Relaxed structures: MoNi on amorphous HfO2

The learned potential PET-MAD made the oxide and the electrode by melting and quenching. DFT then relaxed the atoms toward forces of 0.1 eV/Å.

A periodic stack of oxide and electrode (Hf42Mo46Ni45O84), relaxed in r2SCAN:
217
Lattice="10.5 0 0 0 10.5 0 0 0 25.8105" pbc="T T T"
O 3.891 1.355 0.008
Hf 3.994 5.676 0.209
Hf 5.484 0.081 0.265
O 8.975 2.812 0.568
O 6.933 9.101 0.792
O 1.247 2.135 0.984
Hf 6.949 6.996 0.959
O 0.183 7.667 1.065
O 8.937 0.289 1.521
O 3.504 4.261 1.644
O 0.599 4.638 1.575
O 5.597 5.723 1.596
O 3.234 6.902 1.664
O 1.955 9.882 1.681
O 6.322 1.122 1.921
Hf 0.039 9.494 1.989
O 8.541 6.535 2.148
O 4.596 9.859 2.082
Hf 1.985 3.341 2.535
Hf 10.448 6.24 2.525
Hf 9.151 2.005 2.782
Hf 3.178 8.6 2.781
Hf 7.133 9.822 2.751
O 6.585 7.917 3.038
Hf 4.752 1.327 3.161
Hf 4.479 5.394 3.286
O 2.761 1.648 3.373
O 1.074 7.789 3.413
O 8.889 8.883 3.468
O 0.089 0.39 3.599
O 5.123 3.236 3.588
O 0.269 2.928 3.725
O 8.083 0.749 3.947
O 8.125 3.257 3.927
O 2.537 4.742 3.969
O 6.55 5.477 4.018
O 4.205 7.306 4.131
O 9.57 5.644 4.271
Hf 7.91 6.944 4.278
O 5.524 0.192 4.505
O 2.562 9.614 4.546
Hf 1.551 0.988 4.96
Hf 6.406 3.759 5.093
Hf 9.223 10.172 5.271
Hf 9.694 3.761 5.401
Hf 1.25 8.179 5.419
O 4.673 5.041 5.543
O 9.616 7.994 5.624
O 10.002 1.722 5.966
O 2.417 2.538 5.959
Hf 2.716 4.559 6.056
O 0.724 4.794 6.149
O 2.632 6.821 6.14
Hf 4.791 7.146 6.14
O 6.83 7.069 6.139
O 0.655 9.991 6.102
O 7.529 10.057 6.247
O 7.939 4.057 6.348
O 5.54 2.333 6.405
Hf 5.722 0.263 6.594
O 4.82 8.997 6.877
Mo 9.655 7.059 7.474
Ni 1.8 10.106 7.674
Mo 2.264 2.212 8.007
Mo 1.787 7.024 8.017
Ni 7.828 9.896 8.135
Mo 10.312 1.946 8.18
Mo 8.174 4.553 8.298
Mo 0.51 4.698 8.286
Mo 7.138 6.7 8.264
Mo 4.954 2.596 8.378
Ni 3.112 4.413 8.689
Mo 10.414 8.922 8.755
Ni 3.744 0.415 8.906
Ni 7.573 2.029 8.876
Ni 4.149 6.633 8.914
Ni 5.7 4.792 9.036
Mo 5.176 8.819 9.053
Mo 9.269 0.383 9.878
Mo 2.517 8.628 9.879
Mo 6.167 0.412 10
Mo 9.733 6.199 9.997
Mo 7.803 8.417 10.077
Mo 1.434 0.63 10.182
Mo 9.336 3.322 10.239
Ni 1.974 6.045 10.197
Ni 3.556 2.327 10.354
Mo 1.288 3.653 10.646
Ni 5.943 6.828 10.575
Ni 6.023 2.98 10.692
Ni 7.525 5.065 10.796
Mo 4.057 4.881 10.931
Mo 0.024 8.504 11.26
Mo 3.869 10.412 11.437
Ni 8.05 1.643 11.541
Mo 3.83 7.387 11.752
Ni 5.83 8.913 11.895
Ni 10.302 0.382 12.246
Mo 8.194 9.586 12.229
Ni 2.064 1.762 12.293
Ni 5.951 1.05 12.391
Ni 10.164 2.62 12.418
Mo 9.606 5.213 12.401
Ni 7.751 7.02 12.353
Ni 5.852 5.402 12.507
Mo 1.427 6.366 12.479
Mo 4.296 2.988 12.68
Mo 1.803 9.557 12.832
Mo 7.188 3.418 13.076
Ni 1.492 3.948 13.404
Ni 3.61 5.415 13.463
Ni 9.834 7.5 13.514
Ni 3.969 8.677 13.798
Mo 8.295 0.976 13.984
Ni 5.885 7.292 13.993
Mo 3.652 0.605 14.051
Ni 6.019 9.932 14.128
Ni 10.252 9.694 14.373
Mo 0.967 1.449 14.474
Mo 9.332 3.559 14.485
Ni 5.748 1.906 14.602
Ni 1.595 7.824 14.734
Ni 0.11 5.611 14.757
Ni 3.268 3.198 14.937
Mo 5.528 4.582 14.889
Mo 7.894 5.977 14.851
Mo 7.954 8.602 14.883
Mo 2.28 5.35 15.537
Ni 3.953 7.044 15.46
Mo 7.427 2.987 16.036
Ni 3.169 9.376 15.963
Ni 7.234 0.322 16.108
Mo 9.629 1.279 16.234
Ni 0.562 3.485 16.157
Mo 9.937 7.469 16.199
Ni 4.999 0.345 16.344
Mo 5.901 8.427 16.31
Mo 2.827 1.302 16.475
Ni 4.911 2.854 16.686
Ni 9.01 4.883 16.729
Mo 0.63 9.745 16.653
Ni 4.221 5.137 16.985
Ni 6.54 5.096 17.04
Mo 2.208 7.475 17.327
Ni 2.596 3.527 17.364
Mo 8.486 9.509 17.582
Mo 0.715 5.619 17.671
Mo 7.829 7.16 17.658
Ni 1.009 1.7 17.795
Ni 4.634 7.148 17.989
Ni 2.291 9.9 18.348
Ni 0.108 8.026 18.694
O 8.718 0.313 19.153
Hf 4.693 3.288 19.171
O 6.857 8.992 19.162
O 0.532 4.908 19.584
O 7.758 6.46 19.616
O 6.315 2.26 19.702
Hf 0.066 0.13 19.851
Hf 1.685 3.289 19.933
O 3.285 4.617 19.898
O 4.901 7.182 19.87
Hf 6.915 0.377 20.007
O 0.079 2.095 20.278
O 3.444 2.092 20.357
O 2.081 10.138 20.385
Hf 9.507 5.859 20.467
O 5.783 4.552 20.559
O 10.24 8.557 20.593
Hf 6.679 7.731 20.785
O 8.882 4.034 21.166
Hf 4.291 5.773 21.213
Hf 1.732 8.247 21.243
O 5.392 0.284 21.453
O 7.858 1.497 21.498
Hf 3.457 0.504 21.641
Hf 7.024 3.382 21.553
O 2.471 6.472 21.729
O 7.476 9.476 21.658
O 10.195 0.29 21.996
O 1.309 3.43 22.028
O 8.297 7.035 22.041
O 0.047 6.035 22.195
O 3.378 9.019 22.201
Hf 10.013 2.34 22.318
O 5.376 7.158 22.401
Hf 9.322 8.917 22.59
O 3.742 4.472 22.809
O 0.863 8.553 23.006
Hf 6.82 0.584 23.13
O 5.754 2.445 23.057
Hf 1.678 5.126 23.147
O 7.32 4.602 23.221
O 2.921 1.259 23.424
O 8.364 2.177 23.718
Hf 9.004 5.877 23.702
O 10.015 4.012 23.753
Hf 4.273 8.149 23.849
O 8.391 10.091 23.983
Hf 3.998 2.932 24.071
O 5.423 9.83 24.148
O 9.402 7.762 24.322
O 0.346 1.71 24.459
O 2.835 6.674 24.477
O 0.48 5.843 24.838
Hf 7.208 3.572 24.933
O 2.313 3.906 24.861
Hf 0.945 7.882 24.981
O 2.704 9.212 24.969
O 6.831 1.323 25.25
Hf 9.112 0.88 25.32
O 5.248 4.006 25.279
O 5.326 7.146 25.331
Hf 1.997 0.583 25.431
O 7.896 5.478 25.509
Hf 0.358 3.642 25.579
O 0.179 9.945 25.664

A periodic stack of oxide and electrode (Hf42Mo46Ni45O84), relaxed in r2SCAN:
217
Lattice="10.5 0 0 0 10.5 0 0 0 25.8492" pbc="T T T"
O 6.307 8.937 0.102
O 0.565 0.686 0.177
O 4.357 0.652 0.232
O 6.949 1.782 0.323
Hf 7.634 10.435 0.296
O 0.782 5.378 0.382
O 9.177 8.689 0.626
Hf 2.418 6.856 0.79
O 3.479 8.591 1.158
O 4.5 2.863 1.543
O 6.828 6.715 1.569
O 4.073 6.044 1.685
Hf 5.361 8.084 1.754
O 2.4 0.594 1.898
O 9.471 3.004 1.92
O 8.558 0.564 2.077
Hf 0.336 1.252 2.075
Hf 0.149 4.631 2.172
O 5.962 9.989 2.292
Hf 4.373 0.954 2.353
O 6.632 4.327 2.38
O 9.134 5.987 2.402
Hf 9.828 7.976 2.379
O 1.236 6.672 2.461
O 1.39 3.025 2.571
O 0.418 9.739 2.66
Hf 4.543 4.423 2.821
Hf 7.76 2.783 3.016
O 8.149 8.407 3.251
O 6.138 1.577 3.614
Hf 7.313 6.068 3.556
O 2.828 4.913 3.838
O 5.643 7.644 3.769
Hf 7.528 10.284 3.775
O 3.733 2.382 4.045
O 3.772 10.256 3.989
Hf 1.753 9.705 4.193
O 0.988 1.175 4.343
O 0.347 4.728 4.284
O 0.29 7.952 4.302
O 8.193 4.184 4.399
O 8.633 1.478 4.464
O 5.577 5.107 4.478
Hf 1.878 3.147 4.625
Hf 1.605 6.382 4.572
O 2.831 7.977 4.755
O 8.533 6.603 5.174
O 6.129 10.036 5.301
Hf 4.805 1.196 5.446
Hf 4.697 8.44 5.407
O 8.68 9.73 5.518
Hf 9.963 0.883 5.877
O 0.006 2.969 6.017
Hf 9.295 4.836 6.008
O 0.744 9.72 6.011
Hf 9.709 8.049 6.081
O 3.142 4.039 6.209
O 5.662 2.752 6.301
O 0.45 6.277 6.306
Hf 5.186 4.777 6.427
O 4.667 6.787 6.525
O 3.887 10.097 6.472
Ni 7.163 9.399 6.841
O 7.229 5.139 6.973
Ni 2.699 0.685 7.493
Mo 2.905 3.104 7.933
Ni 8.045 6.687 7.932
Mo 0.454 2.743 8.022
Ni 0.945 9.485 8.02
Ni 4.951 9.845 8.085
Ni 5.84 2.576 8.261
Ni 0.182 6.905 8.315
Ni 4.514 7.064 8.419
Ni 8.958 8.792 8.46
Mo 7.251 0.464 8.711
Ni 9.705 0.609 8.731
Ni 8.41 2.649 8.918
Ni 1.328 4.827 8.918
Ni 9.429 4.882 8.879
Mo 6.938 4.652 8.972
Mo 6.514 8.262 9.247
Mo 3.022 9.046 9.503
Mo 4.027 1.419 9.582
Mo 4.478 4.602 9.629
Mo 1.473 1.022 9.696
Ni 2.481 6.615 9.843
Mo 0.258 8.562 10.171
Ni 10.425 3.233 10.344
Ni 8.631 7.004 10.336
Mo 8.231 9.824 10.627
Mo 2.327 3.568 10.733
Ni 6.483 6.226 10.749
Mo 5.22 9.978 10.744
Mo 6.532 1.986 10.752
Ni 4.532 7.474 10.826
Mo 0.246 5.916 10.892
Ni 8.266 4.157 10.988
Ni 9.037 1.673 11.386
Ni 2.939 0.088 11.664
Ni 5.901 4.328 11.809
Mo 3.494 5.502 11.95
Mo 2.158 8.166 11.95
Ni 6.805 8.344 11.99
Ni 1.302 1.86 12.128
Mo 4.289 2.388 12.101
Mo 0.238 10.157 12.216
Mo 9.384 7.974 12.661
Mo 10.097 3.682 12.817
Mo 8.102 5.779 12.805
Ni 8.164 10.435 12.954
Ni 5.832 0.312 13.063
Ni 5.589 6.595 13.103
Mo 7.307 2.805 13.306
Mo 4.289 8.792 13.322
Mo 0.63 5.796 13.424
Mo 2.457 3.465 13.781
Mo 9.951 1.423 13.931
Mo 2.583 0.5 14.088
Mo 4.879 4.402 14.114
Mo 3.124 6.485 14.213
Mo 1.063 8.266 14.347
Ni 4.801 1.831 14.523
Mo 7.1 8.501 14.475
Ni 6.928 5.736 15.027
Mo 9.32 9.656 15.114
Mo 7.33 1.16 15.206
Mo 9.128 3.793 15.161
Mo 9.275 6.673 15.275
Mo 5.053 9.932 15.537
Ni 5.144 7.317 15.568
Mo 1.096 2.858 15.789
Mo 6.176 3.553 16.036
Mo 1.096 0.093 16.053
Mo 1.159 5.62 16.085
Mo 2.921 8.473 16.157
Ni 3.576 2.791 16.288
Ni 9.6 1.409 16.523
Mo 3.686 5.312 16.538
Mo 7.494 7.555 16.864
Mo 0.078 8.212 16.942
Ni 3.319 0.421 17.007
Ni 5.553 1.351 16.975
Ni 7.613 10.016 16.996
Ni 8.075 4.971 17.057
Ni 5.937 5.718 17.387
Ni 7.79 2.489 17.486
Ni 10.063 3.691 17.62
Ni 4.398 7.457 17.826
Ni 1.255 1.675 17.946
Ni 2.067 3.942 17.893
Ni 9.83 6.158 17.894
Ni 4.817 3.621 18.206
Mo 1.904 6.629 18.155
Ni 1.746 9.405 18.286
O 7.297 9.227 18.916
Hf 6.619 0.678 19.251
O 8.037 2.221 19.386
O 4.971 1.927 19.504
Hf 7.537 4.507 19.612
O 1.619 2.037 19.74
O 4.352 7.188 19.686
Hf 3.246 0.661 19.861
O 2.02 5.278 19.87
O 5.281 4.403 19.982
O 4.935 9.879 19.993
O 9.733 4.127 20.131
Hf 6.028 8.184 20.089
O 1.78 9.791 20.205
Hf 10.209 2.066 20.328
O 7.181 6.364 20.496
Hf 3.781 5.636 20.763
O 9.512 0.212 20.933
O 9.656 7.182 20.923
Hf 0.359 5.571 21.13
Hf 0.204 8.971 21.235
O 6.641 0.947 21.326
Hf 5.375 2.69 21.406
O 7.235 3.638 21.435
O 1.616 7.363 21.511
O 3.576 1.643 21.701
O 0.721 1.992 22.133
O 6.407 8.331 22.142
O 4.043 4.143 22.21
Hf 8.056 6.888 22.308
O 4.002 6.73 22.526
Hf 7.958 0.184 22.597
O 1.414 4.665 22.63
O 9.249 5.124 22.608
O 8.928 8.819 22.608
Hf 2.457 2.808 23.003
O 8.797 1.971 23.125
O 0.824 9.449 23.146
O 6.653 5.522 23.267
Hf 7.68 3.7 23.386
Hf 2.276 7.689 23.402
O 5.946 2.621 23.466
O 0.365 6.886 23.801
Hf 0.179 1.225 24.012
Hf 4.546 5.252 24.005
Hf 5.536 8.685 24.038
O 6.58 10.404 24.02
O 3.611 9.105 24.127
O 2.268 1.059 24.162
Hf 0.079 4.932 24.356
O 8.213 7.27 24.427
O 0.656 3.058 24.532
O 3.577 3.494 24.604
Hf 9.889 8.508 24.591
O 9.069 10.46 24.58
O 2.862 6.217 24.757
O 5.412 6.893 25.014
O 8.668 4.573 25.07
O 5.903 4.389 25.414
Hf 5.184 2.431 25.454
Hf 7.169 5.949 25.61
O 1.379 8.431 25.556
Hf 2.521 10.283 25.781

A periodic stack of oxide and electrode (Hf42Mo46Ni45O84), relaxed in r2SCAN:
217
Lattice="10.5 0 0 0 10.5 0 0 0 25.4687" pbc="T T T"
O 0.787 0.499 0.217
Hf 2.887 6.987 0.239
Hf 2.621 10.061 0.16
O 5.806 0.675 0.321
Hf 0.838 4.436 0.521
Hf 6.218 9.236 0.556
O 6.896 5.061 0.937
O 9.527 5.795 1.025
O 7.285 7.543 0.988
O 7.887 2.11 1.21
O 10.089 3.112 1.326
Hf 9.893 1 1.625
O 4.608 2.741 1.581
O 4.204 6.159 1.583
Hf 10.499 7.506 1.592
O 2.326 8.61 1.57
O 1.53 6.121 1.655
O 3.39 0.413 1.78
Hf 8.335 4.067 2.017
O 9.726 9.409 1.962
O 2.264 3.718 2.075
Hf 6.068 1.483 2.248
O 5.14 8.531 2.184
O 7.121 10.171 2.302
Hf 6.041 6.604 2.381
O 0.969 1.257 2.759
Hf 2.99 2.018 3.057
Hf 3.003 5.399 3.185
Hf 3.519 9.202 3.239
O 7.099 5.151 3.423
O 7.161 2.71 3.523
O 9.578 4.635 3.57
O 9.909 7.482 3.648
Hf 8.345 9.334 3.59
O 9.294 0.772 3.831
O 4.868 0.907 3.771
O 2.443 7.518 3.766
O 7.288 7.659 3.771
O 4.793 6.065 4.129
O 3.998 3.621 4.211
O 2.524 0.11 4.272
O 1.666 5.213 4.654
Hf 8.461 6.178 4.655
Hf 0.697 0.711 4.776
O 1.629 2.597 4.78
Hf 5.957 4.27 4.997
O 7.151 10.432 5.034
O 4.628 8.882 5.051
Hf 8.039 1.844 5.302
Hf 0.033 4.059 5.312
Hf 1.128 7.273 5.286
O 8.274 3.963 5.607
O 0.551 9.28 5.659
Hf 5.172 0.248 5.783
O 6.704 6.051 5.849
O 6.106 2.357 5.855
O 10.082 6.014 5.866
O 10.02 2.003 6.048
Hf 4.836 7.142 6.148
Hf 3.045 3.405 6.173
O 3.656 1.541 6.262
O 2.832 7.062 6.293
O 4.507 4.817 6.54
Ni 7.9 9.547 6.619
O 1.279 4.048 6.976
Ni 8.282 3.907 7.571
Ni 7.457 6.33 7.582
Ni 6.503 2.308 7.742
Mo 0.184 9.394 7.725
Ni 6.282 8.423 8.001
Mo 8.94 0.716 8.142
Ni 4.116 1.533 8.125
Ni 2.684 7.051 8.148
Mo 0.072 2.708 8.243
Ni 4.138 9.512 8.177
Ni 2.064 0.451 8.598
Mo 4.231 4.712 8.733
Mo 8.695 8.484 8.77
Mo 6.347 0.196 8.901
Mo 1.415 4.829 8.924
Ni 0.483 7.177 9.089
Mo 9.253 5.416 9.209
Ni 4.713 7.402 9.322
Mo 6.564 4.511 9.392
Mo 8.175 2.508 9.826
Ni 7.225 6.896 9.813
Mo 2.313 8.775 9.843
Ni 5.304 2.413 9.912
Mo 2.59 2.794 9.907
Mo 0.225 0.956 10.037
Mo 3.985 0.163 10.401
Ni 10.357 8.892 10.528
Mo 2.797 6.153 10.636
Ni 8.418 10.359 10.616
Ni 0.004 3.556 10.669
Mo 6.163 9.023 10.877
Ni 4.319 4.142 11.292
Mo 5.535 6.185 11.313
Ni 0.31 5.989 11.446
Mo 8.523 4.891 11.511
Mo 6.353 1.023 11.644
Ni 3.926 8.221 11.642
Ni 6.574 3.481 11.852
Mo 8.336 7.674 11.966
Ni 3.717 1.969 12.141
Ni 1.5 8.099 12.133
Ni 1.012 1.933 12.175
Mo 2.088 4.168 12.298
Ni 2.397 10.379 12.251
Mo 8.868 2.023 12.363
Mo 10.192 10.246 12.508
Ni 3.78 5.993 13.111
Ni 10.375 3.833 13.181
Ni 6.867 5.731 13.21
Ni 5.914 7.931 13.152
Mo 7.807 9.845 13.298
Mo 4.805 10.312 13.341
Ni 10.175 7.989 13.617
Mo 4.986 3.675 13.698
Ni 9.261 5.863 13.675
Ni 3.127 8.445 13.819
Mo 1.32 6.145 13.879
Ni 6.73 1.717 14.031
Mo 2.257 1.751 14.249
Mo 7.939 3.829 14.258
Ni 1.217 9.865 14.331
Mo 9.949 1.478 14.935
Ni 5.361 5.962 14.955
Mo 7.57 7.274 15.095
Mo 3.075 4.354 15.241
Ni 5.192 8.407 15.337
Ni 3.252 6.825 15.39
Mo 9.442 9.39 15.426
Mo 4.702 1.836 15.645
Mo 0.143 4.126 15.575
Mo 6.662 10.357 15.637
Mo 3.3 10.093 15.727
Ni 10.038 6.774 15.759
Ni 1.401 8.154 15.971
Mo 5.907 3.989 16.32
Mo 8.06 2.681 16.477
Mo 1.969 2.173 16.604
Mo 8.498 5.072 16.9
Mo 1.472 5.719 16.899
Mo 0.89 10.412 16.948
Ni 8.562 0.301 17.146
Ni 4.189 5.655 17.207
Mo 6.312 6.813 17.3
Mo 3.6 8.125 17.449
Ni 8.646 8.162 17.392
Ni 6.038 1.525 17.632
Ni 10.241 2.457 17.629
Ni 3.914 3.334 17.624
Mo 5.863 9.235 17.799
Ni 3.71 0.488 17.955
O 7.457 5.816 18.685
O 0.74 9.7 18.84
O 1.094 5.874 18.91
O 0.773 2.297 19.331
O 9.27 7.82 19.31
O 2.946 7.722 19.394
O 6.685 2.081 19.504
O 3.154 3.702 19.505
Hf 0.741 7.788 19.735
Hf 4.018 5.714 19.805
Hf 4.644 2.341 19.858
Hf 7.626 4.099 19.857
O 6.159 9.743 19.875
Hf 1.051 4.166 20.04
Hf 7.466 7.58 20.077
O 3.423 0.608 20.226
Hf 4.214 9.154 20.163
Hf 0.716 0.565 20.329
O 9.525 4.48 20.337
O 5.491 4.387 20.545
O 9.32 0.755 20.711
Hf 7.39 0.732 20.977
O 5.003 7.253 21.045
O 2.555 5.46 21.15
O 1.45 9.133 21.195
O 7.71 5.925 21.277
O 7.889 9 21.465
O 7.515 2.979 21.671
O 0.209 6.935 21.66
O 5.077 1.885 21.815
O 1.599 1.397 22.044
O 0.657 3.993 22.047
O 4.447 9.503 22.232
Hf 9.491 5.349 22.382
Hf 3.5 0.748 22.508
Hf 6.043 3.973 22.656
O 7.207 0.485 22.951
O 3.899 3.797 23.116
Hf 2.18 4.881 23.086
Hf 4.789 7.66 23.085
Hf 0.943 8.305 23.091
O 10.158 9.854 23.259
O 2.84 6.992 23.448
Hf 8.27 9.165 23.402
O 5.688 5.875 23.627
O 2.184 9.904 23.616
O 8.025 4.664 23.67
O 8.933 7.223 23.693
Hf 0.561 1.329 23.844
O 0.439 5.354 24.127
O 6.491 8.245 24.094
O 9.316 1.984 24.232
O 5.918 2.965 24.42
O 3.56 1.237 24.488
O 1.63 2.969 24.628
Hf 7.403 1.534 24.683
Hf 7.424 6.239 24.771
Hf 3.922 3.107 25.13
O 4.173 8.557 25.091
O 2.873 4.991 25.166
O 0.982 7.94 25.166
O 8.059 10.111 25.23

A periodic stack of oxide and electrode (Hf42Mo46Ni45O84), relaxed in r2SCAN:
217
Lattice="10.5 0 0 0 10.5 0 0 0 25.5675" pbc="T T T"
O 4.55 0.61 0.191
Hf 5.382 4.571 0.152
Hf 3.243 7.276 0.375
Hf 3.043 2.103 0.48
Hf 7.16 7.283 0.519
O 1.165 1.29 0.812
O 9.041 6.157 1.023
O 6.978 10.405 0.981
O 8.946 3.04 1.112
O 5.267 7.912 1.225
O 1.458 6.577 1.322
O 2.992 9.107 1.333
O 0.384 9.414 1.433
Hf 7.038 2.012 1.631
O 5.141 3.047 1.641
O 6.67 5.461 1.591
O 3.999 5.672 1.562
Hf 8.921 9.602 1.829
Hf 4.928 9.917 1.79
O 2.638 3.461 2.063
Hf 8.76 4.694 2.345
O 3.315 0.987 2.421
O 7.678 8.083 2.426
Hf 1.693 10.321 2.688
O 8.552 0.815 2.793
Hf 2.111 5.366 2.787
O 0.163 4.362 3.046
O 5.772 1.146 3.115
O 7.508 3.258 3.114
Hf 5.518 5.87 3.236
Hf 4.111 2.684 3.437
O 4.711 9.503 3.746
O 9.67 9.012 3.751
O 0.743 1.216 3.872
O 3.592 6.337 3.945
O 7.801 5.614 3.977
O 2.146 9.037 4.126
O 5.393 4.164 4.236
Hf 7.933 7.799 4.431
O 2.601 3.938 4.504
O 5.935 7.334 4.519
Hf 0.652 3.089 4.553
O 1.167 6.309 4.556
Hf 8.963 0.643 4.748
O 9.274 2.704 4.967
Hf 4.01 8.115 5.031
O 7.445 9.695 5
Hf 5.642 0.299 5.105
Hf 7.313 3.683 5.15
Hf 0.61 8.231 5.235
O 4.217 1.794 5.344
O 7.158 1.644 5.544
O 9.349 7.197 5.749
O 10.35 10.16 5.884
Hf 2.525 5.516 6
O 0.738 4.246 6.339
O 2.428 7.733 6.307
O 4.843 9.385 6.304
O 4.395 6.312 6.518
O 8.349 4.622 6.58
Ni 5.255 4.69 7.071
Hf 9.903 5.775 7.173
Mo 3.799 2.615 7.276
Ni 7.224 1.476 7.51
Ni 1.347 8.182 7.798
Mo 10.399 10.236 7.798
Mo 1.577 3.34 8.105
Ni 5.298 9.136 8.108
Mo 7.907 3.745 8.394
Mo 3.647 7.158 8.353
Ni 4.802 0.878 8.641
Ni 9.772 1.917 8.674
Mo 1.824 0.85 8.848
Ni 1.495 5.937 8.839
Ni 7.245 8.059 8.795
Ni 9.682 8.18 8.752
Ni 3.562 4.747 8.96
Ni 8.374 10.272 8.988
Mo 5.6 3.242 9.195
Mo 5.993 5.902 9.235
Ni 8.506 6.199 9.18
Ni 10.142 4.356 9.541
Ni 3.421 9.64 9.613
Ni 7.045 1.492 9.788
Ni 3.371 2.508 10.071
Mo 1.299 8.629 10.208
Ni 6.351 9.773 10.155
Mo 4.976 7.877 10.394
Ni 0.847 2.41 10.509
Ni 10.233 0.092 10.567
Mo 10.483 6.534 10.742
Ni 2.861 6.698 10.837
Mo 9.001 2.406 10.914
Mo 7.741 4.677 10.888
Mo 2.06 4.416 10.977
Mo 8.586 8.438 10.951
Mo 4.72 0.626 11.189
Mo 4.788 4.888 11.335
Mo 2.074 0.629 11.706
Ni 6.299 2.842 11.707
Ni 6.72 6.888 11.783
Mo 7.798 0.331 11.907
Ni 10.225 4.358 12.027
Ni 3.174 8.852 11.992
Ni 3.914 2.611 12.466
Mo 0.341 8.942 12.615
Ni 10.08 0.958 12.911
Mo 5.946 9.178 12.94
Mo 1.53 6.342 12.974
Mo 8.973 6.312 12.978
Mo 1.31 2.86 13.178
Ni 6.565 4.939 13.171
Mo 4.427 6.895 13.184
Ni 5.897 1.24 13.263
Mo 8.372 3.155 13.355
Ni 8.445 8.806 13.472
Ni 3.852 0.043 13.595
Mo 3.241 4.535 13.876
Ni 1.565 0.472 14.231
Ni 6.943 7.144 14.234
Ni 7.961 0.623 14.328
Mo 2.424 8.587 14.456
Mo 0.144 4.856 14.606
Mo 5.621 3.107 14.762
Ni 3.336 2.06 14.902
Mo 10.1 7.331 15.062
Mo 10.012 9.97 15.128
Mo 9.928 2.198 15.202
Mo 5.325 5.676 15.333
Ni 5.628 0.307 15.366
Mo 7.999 4.753 15.396
Mo 4.98 8.278 15.671
Mo 7.451 9.139 15.741
Mo 2.64 6.462 15.785
Ni 1.744 3.67 15.893
Ni 3.406 10.372 16.074
Mo 7.284 2.049 16.29
Mo 1.449 1.321 16.536
Ni 7.318 6.851 16.649
Mo 1.146 9.132 16.846
Mo 3.931 4.089 16.894
Ni 9.542 5.863 16.986
Ni 9.175 8.331 17.201
Mo 4.755 1.804 17.311
Mo 10.053 3.381 17.361
Mo 6.609 4.125 17.419
Mo 3.335 8.291 17.539
Ni 1.324 5.268 17.637
Ni 5.784 9.908 17.642
Ni 5.111 6.357 17.72
Ni 2.11 2.884 18.225
Ni 2.713 0.373 18.342
O 10.406 8.959 18.576
O 9.236 2.193 18.776
Hf 10.353 0.5 18.88
Hf 7.273 1.785 19.359
O 5.241 1.935 19.36
O 7.213 3.887 19.384
O 1.499 5.886 19.491
Hf 10.304 7.111 19.541
O 5.565 6.035 19.636
O 3.413 8.054 19.604
O 5.987 9.713 19.665
O 3.171 4.035 19.934
O 8.285 7.54 19.931
Hf 3.616 6.077 19.969
O 8.514 0.115 20.058
O 2.989 0.734 20.196
Hf 1.055 4.034 20.389
O 9.595 5.387 20.547
Hf 7.437 5.642 20.468
Hf 4.131 9.628 20.586
O 0.457 0.642 20.786
Hf 4.143 2.527 20.912
Hf 7.317 8.961 20.988
O 0.584 7.892 21.121
O 7.349 1.913 21.441
O 10.163 3.071 21.526
O 6.767 7.047 21.843
Hf 9.288 1.193 21.868
O 2.329 2.783 21.988
O 3.603 6.544 21.984
O 1.316 5.15 22.148
O 5.402 9.077 22.149
O 2.615 9.269 22.094
Hf 1.982 0.718 22.183
O 4.196 0.886 22.226
O 5.071 3.619 22.284
O 7.674 4.576 22.268
O 8.374 9.865 22.564
Hf 9.635 4.763 22.678
Hf 1.659 7.41 22.662
Hf 6.753 2.849 23.187
O 10.011 6.693 23.259
Hf 5.359 7.125 23.295
O 0.252 0.725 23.364
O 8.81 2.422 23.598
Hf 2.755 4.371 23.588
O 6.354 0.859 23.816
Hf 4.557 10.236 23.862
O 2.588 0.452 24.256
O 3.856 8.286 24.258
O 4.239 5.714 24.423
O 1.894 6.052 24.451
O 1.075 8.341 24.486
O 6.378 8.623 24.482
Hf 7.761 10.076 24.474
O 6.605 6.026 24.626
O 10.002 4.581 24.673
O 1.61 3.17 24.758
O 4.07 3.261 24.76
Hf 0.82 10.205 25.092
Hf 10.136 2.57 25.179
O 6.75 3.159 25.23
Hf 10.476 6.594 25.213
O 9.345 0.476 25.501
O 8.786 8.449 25.512
